Relaxed structures: Pmmn Cu3Ge(001) on R3m KBrO3(11-20)

4 cells of Cu3Ge(001) on 3 of KBrO3(11-20), with [100] along [0001]; the film is strained by −2.0% and −4.0% in the plane and +4.0% along its normal. The learned potential PET-MAD placed the film on the substrate, for up to three pairs of terminations. DFT then relaxed up to 6 Å on each side of the interface, with the rest of the substrate held and the rest of the film rigid, and the same atoms of each slab alone.

The interface (21 Br, 72 Cu, 24 Ge, 21 K and 63 O atoms), relaxed in r2SCAN+rVV10:
201
Lattice="4.9107 6.2914 0 -8.0603 6.2914 0 0 0 48" pbc="T T F"
O -5.917 4.865 6.922
O -1.593 4.865 6.922
O 2.73 4.865 6.922
Br -1.778 3.468 7.801
Br 2.545 3.468 7.801
Br -1.191 9.759 7.801
O -0.262 2.798 7.922
O -3.998 9.089 7.922
O 0.325 9.089 7.922
K -3.81 6.282 8.102
K 0.513 6.282 8.102
K 4.837 6.282 8.102
O -2.094 4.045 9.332
O 2.23 4.045 9.332
O -1.507 10.336 9.332
O -6.067 7.302 9.637
O -1.743 7.302 9.637
O 2.58 7.302 9.637
K 0.179 3.009 10.904
O -4.306 5.88 10.946
O 0.017 5.88 10.946
O 4.341 5.88 10.946
Br -5.928 6.272 10.942
Br -1.604 6.272 10.942
Br 2.72 6.272 10.942
K -3.557 9.3 10.904
K 0.766 9.3 10.904
O -6.097 7.272 12.265
O -1.773 7.272 12.265
O 2.55 7.272 12.265
O -2.067 4.126 12.585
O 2.257 4.126 12.585
O -1.48 10.417 12.585
O -0.27 2.724 13.901
Br -1.901 3.104 13.901
Br 2.423 3.104 13.901
K -3.849 6.147 13.901
K 0.475 6.147 13.901
K 4.798 6.147 13.901
O -4.007 9.015 13.901
O 0.317 9.015 13.901
Br -1.313 9.396 13.901
O -2.067 4.126 15.217
O 2.257 4.126 15.217
O -1.48 10.417 15.217
O -6.097 7.272 15.537
O -1.773 7.272 15.537
O 2.55 7.272 15.537
K 0.181 3.002 16.853
O -4.301 5.87 16.853
O 0.023 5.87 16.853
O 4.347 5.87 16.853
Br -5.931 6.25 16.853
Br -1.607 6.25 16.853
Br 2.717 6.25 16.853
K -3.556 9.293 16.853
K 0.768 9.293 16.853
O -6.097 7.272 18.168
O -1.773 7.272 18.168
O 2.55 7.272 18.168
O -2.067 4.126 18.489
O 2.257 4.126 18.489
O -1.48 10.417 18.489
O -0.27 2.724 19.804
Br -1.901 3.104 19.804
Br 2.423 3.104 19.804
K -3.849 6.147 19.804
K 0.475 6.147 19.804
K 4.798 6.147 19.804
O -4.007 9.015 19.804
O 0.317 9.015 19.804
Br -1.313 9.396 19.804
O -2.067 4.126 21.12
O 2.257 4.126 21.12
O -1.48 10.417 21.12
O -6.097 7.272 21.441
O -1.773 7.272 21.441
O 2.55 7.272 21.441
K -3.567 9.211 22.646
K 0.175 3.001 22.706
O 4.311 5.891 22.748
Br 2.688 6.251 22.743
O -4.332 5.866 22.785
O 0.013 5.886 22.773
Br -5.954 6.253 22.758
Br -1.604 6.284 22.78
K 0.741 9.299 22.767
O -6.124 7.249 24.079
O -1.738 7.333 24.07
O 2.498 7.27 24.052
O 2.496 3.87 24.195
O -2.143 4.061 24.316
O -1.873 10.367 24.355
O -0.21 2.711 25.462
K 4.586 6.243 25.497
O 0.237 9.539 25.624
Br 2.432 3.197 25.707
K -3.812 6.201 25.701
Br -1.65 3.466 25.791
K 0.512 6.662 25.777
Br -1.371 9.885 25.854
O -4.079 8.996 26.064
O 2.225 4.588 26.645
O -1.274 4.862 26.622
O -6.299 5.086 26.666
Ge -0.614 0.762 28.768
Cu -6.62 5.432 28.756
Ge -2.149 7.048 28.759
Ge -4.523 3.827 28.907
Ge 1.883 3.924 28.857
Cu -0.167 5.429 28.929
Cu -4.142 8.618 28.874
Cu -2.571 2.291 28.97
Cu -6.399 7.83 29.526
Cu -4.36 6.232 29.584
Cu 0.069 7.795 29.63
Cu -1.895 9.372 29.635
Cu -3.962 10.979 29.632
Cu -0.319 3.07 29.672
Cu -2.385 4.684 29.705
Cu 2.099 6.223 29.655
Cu -7.603 6.249 31.02
Cu -5.615 4.683 31.07
Cu -1.157 6.254 31.138
Cu -3.146 7.807 31.105
Cu -5.161 9.375 31.14
Cu -1.553 1.493 31.158
Cu -3.598 3.077 31.195
Cu 0.865 4.669 31.188
Ge -1.358 3.878 31.934
Ge -5.387 7.024 31.88
Ge 1.094 7.018 31.937
Ge -2.925 10.183 31.9
Cu 0.681 2.286 31.95
Cu 3.129 5.442 31.962
Cu -3.4 5.457 31.968
Cu -0.926 8.611 31.959
Cu -6.616 5.457 33.446
Ge -0.566 0.729 33.512
Cu -2.583 2.301 33.476
Ge -4.607 3.878 33.529
Ge 1.883 3.876 33.532
Cu -0.139 5.453 33.495
Ge -2.147 7.023 33.506
Cu -4.155 8.59 33.46
Cu -0.344 3.087 34.309
Cu -2.372 4.667 34.307
Cu -4.375 6.232 34.309
Cu 2.111 6.232 34.309
Cu -6.402 7.813 34.307
Cu 0.084 7.813 34.307
Cu -1.919 9.378 34.309
Cu -3.946 10.959 34.307
Cu -1.585 1.524 35.82
Cu -3.586 3.087 35.818
Cu -5.615 4.67 35.82
Cu 0.871 4.669 35.82
Cu -7.616 6.232 35.818
Cu -1.131 6.232 35.818
Cu -3.159 7.815 35.82
Cu -5.161 9.378 35.818
Ge -1.356 3.878 36.55
Ge -5.386 7.024 36.55
Ge 1.099 7.024 36.55
Ge -2.931 10.17 36.55
Cu 0.658 2.305 36.632
Cu -3.373 5.45 36.632
Cu 3.113 5.45 36.632
Cu -0.917 8.596 36.632
Cu -2.584 2.303 38.108
Cu -6.614 5.449 38.108
Cu -0.128 5.449 38.108
Cu -4.159 8.594 38.108
Ge -0.569 0.73 38.151
Ge -4.599 3.876 38.151
Ge 1.887 3.876 38.151
Ge -2.144 7.021 38.151
Cu -0.358 3.098 38.895
Cu -2.353 4.655 38.892
Cu -4.388 6.243 38.895
Cu 2.098 6.243 38.895
Cu -6.384 7.8 38.892
Cu 0.102 7.8 38.892
Cu -1.932 9.389 38.895
Cu -3.928 10.946 38.892
Cu -1.587 1.526 40.426
Cu -3.574 3.077 40.422
Cu -5.617 4.672 40.426
Cu 0.868 4.672 40.426
Cu -7.604 6.223 40.422
Cu -1.118 6.223 40.422
Cu -3.162 7.817 40.426
Cu -5.149 9.369 40.422
Cu 0.663 2.301 41.11
Cu -3.367 5.447 41.11
Cu 3.118 5.447 41.11
Cu -0.912 8.593 41.11
Ge -1.354 3.876 41.201
Ge -5.385 7.022 41.201
Ge 1.101 7.022 41.201
Ge -2.929 10.168 41.201

The strained slab of Pmmn Cu3Ge(001) alone (72 Cu and 24 Ge atoms), relaxed in r2SCAN+rVV10:
96
Lattice="4.9107 6.2914 0 -8.0603 6.2914 0 0 0 25.6" pbc="T T F"
Ge -0.61 0.722 6.512
Ge -4.639 3.867 6.512
Ge 1.846 3.868 6.512
Ge -2.184 7.013 6.512
Cu -2.624 2.295 6.674
Cu -6.655 5.44 6.673
Cu -0.169 5.44 6.674
Cu -4.199 8.586 6.673
Cu -0.367 3.064 7.373
Cu -2.426 4.671 7.373
Cu -4.398 6.21 7.373
Cu 2.088 6.21 7.373
Cu -6.457 7.817 7.372
Cu 0.029 7.816 7.373
Cu -1.942 9.355 7.373
Cu -4.001 10.962 7.373
Cu -1.61 1.502 8.873
Cu -3.64 3.087 8.873
Cu -5.64 4.648 8.872
Cu 0.845 4.648 8.873
Cu -7.67 6.233 8.872
Cu -1.185 6.233 8.873
Cu -3.185 7.794 8.872
Cu -5.215 9.378 8.872
Cu 0.618 2.295 9.696
Ge -1.397 3.868 9.655
Cu -3.413 5.441 9.697
Cu 3.073 5.44 9.696
Ge -5.428 7.013 9.655
Ge 1.058 7.013 9.655
Cu -0.957 8.586 9.697
Ge -2.972 10.159 9.654
Cu -2.625 2.295 11.21
Cu -6.655 5.441 11.209
Cu -0.17 5.44 11.209
Cu -4.2 8.586 11.209
Ge -0.611 0.722 11.257
Ge -4.641 3.868 11.258
Ge 1.845 3.868 11.258
Ge -2.186 7.014 11.258
Cu -0.384 3.077 12.047
Cu -2.411 4.658 12.045
Cu -4.414 6.223 12.047
Cu 2.071 6.223 12.047
Cu -6.442 7.804 12.045
Cu 0.044 7.804 12.045
Cu -1.959 9.369 12.047
Cu -3.986 10.95 12.045
Cu -1.625 1.515 13.558
Cu -3.626 3.078 13.555
Cu -5.655 4.66 13.558
Cu 0.831 4.66 13.558
Cu -7.656 6.223 13.555
Cu -1.171 6.223 13.555
Cu -3.199 7.806 13.558
Cu -5.201 9.369 13.555
Ge -1.396 3.869 14.287
Ge -5.426 7.015 14.287
Ge 1.059 7.015 14.287
Ge -2.971 10.161 14.287
Cu 0.618 2.296 14.37
Cu -3.412 5.441 14.37
Cu 3.073 5.441 14.37
Cu -0.957 8.587 14.37
Cu -2.624 2.294 15.846
Cu -6.654 5.44 15.846
Cu -0.168 5.44 15.846
Cu -4.199 8.585 15.846
Ge -0.609 0.721 15.889
Ge -4.639 3.867 15.889
Ge 1.847 3.867 15.889
Ge -2.183 7.012 15.889
Cu -0.398 3.088 16.633
Cu -2.393 4.646 16.63
Cu -4.428 6.234 16.633
Cu 2.058 6.234 16.633
Cu -6.424 7.791 16.63
Cu 0.062 7.791 16.63
Cu -1.972 9.38 16.633
Cu -3.968 10.937 16.63
Cu -1.627 1.517 18.164
Cu -3.614 3.068 18.16
Cu -5.657 4.662 18.164
Cu 0.828 4.662 18.164
Cu -7.644 6.214 18.16
Cu -1.158 6.214 18.16
Cu -3.202 7.808 18.164
Cu -5.188 9.36 18.16
Cu 0.623 2.292 18.848
Cu -3.407 5.438 18.848
Cu 3.078 5.438 18.848
Cu -0.952 8.584 18.848
Ge -1.394 3.867 18.939
Ge -5.424 7.013 18.939
Ge 1.061 7.013 18.939
Ge -2.969 10.159 18.939

The interface (21 Br, 72 Cu, 24 Ge, 21 K and 63 O atoms), relaxed in r2SCAN+rVV10:
201
Lattice="4.9107 6.2914 0 -8.0603 6.2914 0 0 0 48" pbc="T T F"
O -5.917 4.865 7.062
O -1.593 4.865 7.062
O 2.73 4.865 7.062
Br -1.778 3.468 7.94
Br 2.545 3.468 7.94
Br -1.191 9.759 7.94
O -0.262 2.798 8.062
O -3.998 9.089 8.062
O 0.325 9.089 8.062
K -3.81 6.282 8.242
K 0.513 6.282 8.242
K 4.837 6.282 8.242
O -2.094 4.045 9.471
O 2.23 4.045 9.471
O -1.507 10.336 9.471
O -6.067 7.302 9.776
O -1.743 7.302 9.776
O 2.58 7.302 9.776
K 0.179 3.009 11.043
K -3.557 9.3 11.043
K 0.766 9.3 11.043
O -4.306 5.88 11.086
O 0.017 5.88 11.086
O 4.341 5.88 11.086
Br -5.928 6.272 11.081
Br -1.604 6.272 11.081
Br 2.72 6.272 11.081
O -6.097 7.272 12.404
O -1.773 7.272 12.404
O 2.55 7.272 12.404
O -2.067 4.126 12.725
O 2.257 4.126 12.725
O -1.48 10.417 12.725
O -0.27 2.724 14.04
Br -1.901 3.104 14.04
Br 2.423 3.104 14.04
K -3.849 6.147 14.04
K 0.475 6.147 14.04
K 4.798 6.147 14.04
O -4.007 9.015 14.04
O 0.317 9.015 14.04
Br -1.313 9.396 14.04
O -2.067 4.126 15.356
O 2.257 4.126 15.356
O -1.48 10.417 15.356
O -6.097 7.272 15.677
O -1.773 7.272 15.677
O 2.55 7.272 15.677
K 0.181 3.002 16.992
O -4.301 5.87 16.992
O 0.023 5.87 16.992
O 4.347 5.87 16.992
Br -5.931 6.25 16.992
Br -1.607 6.25 16.992
Br 2.717 6.25 16.992
K -3.556 9.293 16.992
K 0.768 9.293 16.992
O -6.097 7.272 18.308
O -1.773 7.272 18.308
O 2.55 7.272 18.308
O -2.067 4.126 18.628
O 2.257 4.126 18.628
O -1.48 10.417 18.628
O -0.27 2.724 19.944
Br -1.901 3.104 19.944
Br 2.423 3.104 19.944
K -3.849 6.147 19.944
K 0.475 6.147 19.944
K 4.798 6.147 19.944
O -4.007 9.015 19.944
O 0.317 9.015 19.944
Br -1.313 9.396 19.944
O -2.067 4.126 21.259
O 2.257 4.126 21.259
O -1.48 10.417 21.259
O -6.097 7.272 21.58
O -1.773 7.272 21.58
O 2.55 7.272 21.58
O 4.335 5.855 22.843
K -3.571 9.228 22.777
K 0.165 3.01 22.87
O -4.344 5.851 22.922
Br -5.962 6.244 22.893
Br 2.721 6.249 22.883
Br -1.631 6.293 22.93
K 0.76 9.272 22.857
O -0.002 5.937 22.984
O -6.134 7.236 24.223
O -1.846 7.343 24.206
O 2.604 7.269 24.193
O 2.568 3.877 24.41
O -2.205 4.064 24.447
O -1.908 10.387 24.547
O -0.29 2.744 25.641
O 0.231 9.28 25.586
K 4.672 6.207 25.742
K 0.592 6.61 25.844
Br 2.327 3.17 25.892
Br -1.711 3.542 25.946
K -3.873 6.226 25.86
Br -1.337 9.685 25.936
O -4.212 8.991 26.434
O -1.31 5.012 26.655
O 1.97 4.523 26.828
O -6.047 4.761 26.938
Cu -4.549 8.63 28.749
Cu 1.431 3.958 28.791
Cu -0.649 5.435 28.803
Cu 1.88 8.633 28.927
Cu -0.154 10.222 28.869
Cu -2.182 11.769 28.919
Cu 3.857 7.043 28.967
Cu -2.625 7.05 28.996
Ge 1.217 1.567 29.238
Ge -0.38 7.827 29.245
Ge -2.862 4.691 29.5
Cu 1.592 6.296 29.55
Ge -4.382 10.98 29.514
Cu -0.786 3.093 29.565
Cu -4.869 6.317 29.597
Cu -2.367 9.387 29.637
Cu 2.402 3.08 31.052
Ge 0.412 4.681 31.075
Ge -1.16 10.98 31.133
Cu -1.571 6.263 31.153
Ge -3.635 7.845 31.182
Ge 2.865 7.831 31.181
Cu 0.819 9.384 31.157
Cu -3.159 12.567 31.195
Cu 0.187 2.337 31.897
Cu -1.83 3.896 31.89
Cu -3.826 5.469 31.895
Cu 2.643 5.457 31.874
Cu -5.853 7.046 31.918
Cu 0.644 7.032 31.896
Cu -1.393 8.609 31.923
Cu -3.418 10.195 31.92
Cu 1.428 3.893 33.404
Cu -0.601 5.468 33.417
Cu -2.607 7.03 33.45
Cu 3.875 7.036 33.448
Cu -4.642 8.625 33.434
Cu 1.848 8.621 33.444
Cu -0.151 10.185 33.431
Cu -2.172 11.761 33.446
Ge 1.197 1.536 34.204
Cu -0.818 3.108 34.242
Ge -2.833 4.682 34.204
Ge 3.653 4.682 34.204
Cu -4.848 6.253 34.242
Cu 1.637 6.253 34.242
Ge -0.377 7.828 34.204
Cu -2.393 9.399 34.242
Cu 2.425 3.108 35.769
Ge 0.41 4.68 35.806
Cu -1.605 6.253 35.769
Cu 4.881 6.253 35.769
Ge -3.621 7.826 35.806
Ge 2.865 7.826 35.806
Cu 0.85 9.399 35.769
Ge -1.165 10.971 35.806
Cu 0.187 2.322 36.538
Cu -1.822 3.89 36.54
Cu -3.843 5.468 36.538
Cu 2.643 5.468 36.538
Cu -5.852 7.036 36.54
Cu 0.634 7.036 36.54
Cu -1.388 8.614 36.538
Cu -3.397 10.182 36.54
Cu 1.417 3.894 38.088
Cu -0.593 5.463 38.09
Cu -2.613 7.039 38.088
Cu 3.873 7.04 38.088
Cu -4.624 8.608 38.09
Cu 1.862 8.608 38.09
Cu -0.157 10.185 38.088
Cu -2.168 11.754 38.09
Cu -0.816 3.105 38.788
Ge -2.831 4.679 38.784
Cu -4.846 6.25 38.788
Cu 1.64 6.25 38.788
Ge -6.861 7.825 38.784
Ge -0.376 7.825 38.784
Cu -2.39 9.396 38.788
Ge -4.406 10.97 38.784
Cu -1.603 6.253 40.383
Cu -5.633 9.399 40.383
Cu 0.852 9.399 40.383
Cu -3.178 12.544 40.383
Ge 0.412 4.679 40.562
Ge -3.618 7.824 40.562
Ge 2.867 7.824 40.562
Ge -1.163 10.97 40.562
Cu 0.196 2.317 41.012
Cu -1.825 3.894 41.009
Cu -3.834 5.462 41.012
Cu 2.652 5.462 41.012
Cu -5.855 7.04 41.009
Cu 0.631 7.04 41.009
Cu -1.379 8.608 41.012
Cu -3.399 10.186 41.009

The strained slab of Pmmn Cu3Ge(001) alone (72 Cu and 24 Ge atoms), relaxed in r2SCAN+rVV10:
96
Lattice="4.9107 6.2914 0 -8.0603 6.2914 0 0 0 25.6" pbc="T T F"
Cu 1.406 3.891 6.742
Cu -0.591 5.45 6.742
Cu -2.624 7.037 6.742
Cu 3.862 7.037 6.742
Cu -4.621 8.596 6.742
Cu 1.864 8.596 6.742
Cu -0.169 10.182 6.742
Cu -2.166 11.742 6.742
Ge -2.835 4.671 7.122
Ge -6.865 7.816 7.122
Ge -0.38 7.816 7.122
Ge -4.41 10.962 7.122
Cu -0.82 3.098 7.354
Cu -4.85 6.244 7.354
Cu 1.635 6.243 7.354
Cu -2.395 9.389 7.354
Ge 0.407 4.671 8.964
Cu -1.607 6.243 8.973
Ge -3.623 7.816 8.964
Ge 2.863 7.816 8.964
Cu -5.638 9.389 8.973
Cu 0.848 9.389 8.973
Ge -1.167 10.962 8.964
Cu -3.182 12.535 8.973
Cu 0.19 2.309 9.687
Cu -1.83 3.886 9.688
Cu -3.841 5.455 9.687
Cu 2.645 5.455 9.687
Cu -5.86 7.032 9.688
Cu 0.626 7.031 9.688
Cu -1.385 8.601 9.687
Cu -3.405 10.177 9.688
Cu 1.421 3.88 11.239
Cu -0.607 5.462 11.239
Cu -2.609 7.025 11.239
Cu 3.876 7.026 11.239
Cu -4.637 8.608 11.24
Cu 1.849 8.608 11.24
Cu -0.154 10.171 11.239
Cu -2.182 11.754 11.24
Cu -0.821 3.097 12.039
Ge -2.836 4.672 12.001
Cu -4.851 6.243 12.039
Cu 1.635 6.243 12.039
Ge -6.866 7.818 12.001
Ge -0.38 7.818 12.001
Cu -2.396 9.389 12.039
Ge -4.411 10.963 12.001
Ge 0.407 4.67 13.603
Cu -1.608 6.243 13.566
Ge -3.623 7.815 13.603
Ge 2.862 7.815 13.603
Cu -5.638 9.389 13.566
Cu 0.848 9.389 13.566
Ge -1.168 10.961 13.603
Cu -3.182 12.534 13.566
Cu 0.184 2.312 14.335
Cu -1.825 3.88 14.337
Cu -3.846 5.458 14.335
Cu 2.64 5.458 14.335
Cu -5.855 7.026 14.337
Cu 0.631 7.026 14.337
Cu -1.39 8.604 14.335
Cu -3.399 10.172 14.337
Cu 1.415 3.884 15.885
Cu -0.596 5.452 15.887
Cu -2.616 7.029 15.885
Cu 3.87 7.029 15.885
Cu -4.626 8.598 15.887
Cu 1.859 8.598 15.887
Cu -0.16 10.175 15.885
Cu -2.171 11.744 15.887
Cu -0.819 3.094 16.585
Ge -2.834 4.669 16.581
Cu -4.849 6.24 16.585
Cu 1.637 6.24 16.585
Ge -6.864 7.814 16.581
Ge -0.379 7.814 16.581
Cu -2.393 9.386 16.585
Ge -4.409 10.96 16.581
Cu -1.606 6.243 18.18
Cu -5.636 9.389 18.18
Cu 0.849 9.389 18.18
Cu -3.181 12.534 18.18
Ge 0.409 4.668 18.359
Ge -3.621 7.814 18.359
Ge 2.865 7.814 18.359
Ge -1.165 10.96 18.359
Cu 0.193 2.306 18.809
Cu -1.828 3.884 18.805
Cu -3.837 5.452 18.809
Cu 2.649 5.452 18.809
Cu -5.858 7.03 18.805
Cu 0.628 7.03 18.805
Cu -1.381 8.598 18.809
Cu -3.402 10.175 18.805
